Relaxed surfaces of MgCu3 (R3m)

Miller indices refer to the conventional cell with roughly a = 4.8 Å, c = 23.8 Å. A slab's termination, or an adsorbate's site, needn't be the most stable one. Unless it was free, the lattice is the bulk crystal's, which may come from another functional.

A (0001) slab (9 Cu and 3 Mg atoms), relaxed in RPBE with the first 6 atoms held:
12
Lattice="4.9834 0 0 -2.4917 4.3157 0 0 0 20.9178" pbc="T T F"
Cu 2.492 0.02 5.986
Cu 1.263 2.148 5.986
Cu 3.72 2.148 5.986
Mg 0 0 7.318
Cu 0 2.877 7.963
Mg 2.492 1.439 8.491
Cu 0 1.428 9.983
Cu -1.255 3.602 9.983
Cu 1.255 3.602 9.983
Mg 2.492 1.439 11.66
Cu 0 0 12.051
Cu 0 2.877 12.072

A (0001) slab with O added as an adsorbate (9 Cu, 3 Mg and 1 O atoms), relaxed in RPBE with the first 6 atoms held:
13
Lattice="4.9834 0 0 -2.4917 4.3157 0 0 0 20.9178" pbc="T T F"
Cu 2.492 0.02 5.986
Cu 1.263 2.148 5.986
Cu 3.72 2.148 5.986
Mg 0 0 7.318
Cu 0 2.877 7.963
Mg 2.492 1.439 8.491
Cu 0.019 1.376 9.905
Cu 1.246 3.547 10.018
Cu -1.256 3.57 10.037
Mg 2.446 1.417 11.76
Cu 4.872 0.046 12.063
Cu -0.037 2.777 12.094
O 3.96 1.437 13.018

A (0001) slab with O added as an adsorbate (9 Cu, 3 Mg and 1 O atoms), relaxed in RPBE with the first 6 atoms held:
13
Lattice="4.9834 0 0 -2.4917 4.3157 0 0 0 20.9178" pbc="T T F"
Cu 2.492 0.02 5.986
Cu 1.263 2.148 5.986
Cu 3.72 2.148 5.986
Mg 0 0 7.318
Cu 0 2.877 7.963
Mg 2.492 1.439 8.491
Cu 0 1.44 10.002
Cu -1.269 3.597 9.986
Cu 1.269 3.597 9.986
Mg 2.492 1.525 11.702
Cu 0 0.134 12.101
Cu 0 2.853 12.095
O 2.492 0.118 13.013

A (0001) slab with CO added as an adsorbate (1 C, 9 Cu, 3 Mg and 1 O atoms), relaxed in RPBE with the first 6 atoms held:
14
Lattice="4.9834 0 0 -2.4917 4.3157 0 0 0 20.9178" pbc="T T F"
Cu 2.492 0.02 5.986
Cu 1.263 2.148 5.986
Cu 3.72 2.148 5.986
Mg 0 0 7.318
Cu 0 2.877 7.963
Mg 2.492 1.439 8.491
Cu -0.001 1.42 9.999
Cu -1.262 3.606 9.998
Cu 1.261 3.605 9.999
Mg 2.49 1.438 11.581
Cu -0.001 2.877 12.056
Cu 2.49 4.315 12.142
C 2.488 4.314 13.999
O 2.485 4.313 15.155

A (0001) slab with CO added as an adsorbate (1 C, 9 Cu, 3 Mg and 1 O atoms), relaxed in RPBE with the first 6 atoms held:
14
Lattice="4.9834 0 0 -2.4917 4.3157 0 0 0 20.9178" pbc="T T F"
Cu 0 0 6.34
Cu 0 2.877 6.303
Mg 2.492 1.439 6.742
Cu 0 1.442 8.398
Cu -1.243 3.595 8.398
Cu 1.243 3.595 8.398
Mg 2.493 1.439 9.867
Cu 0.001 2.878 10.46
Mg 0.001 0.001 11.012
Cu 2.493 0.001 12.465
Cu -1.244 2.158 12.464
Cu 1.248 2.158 12.465
C 2.495 1.44 13.904
O 2.496 1.441 15.084
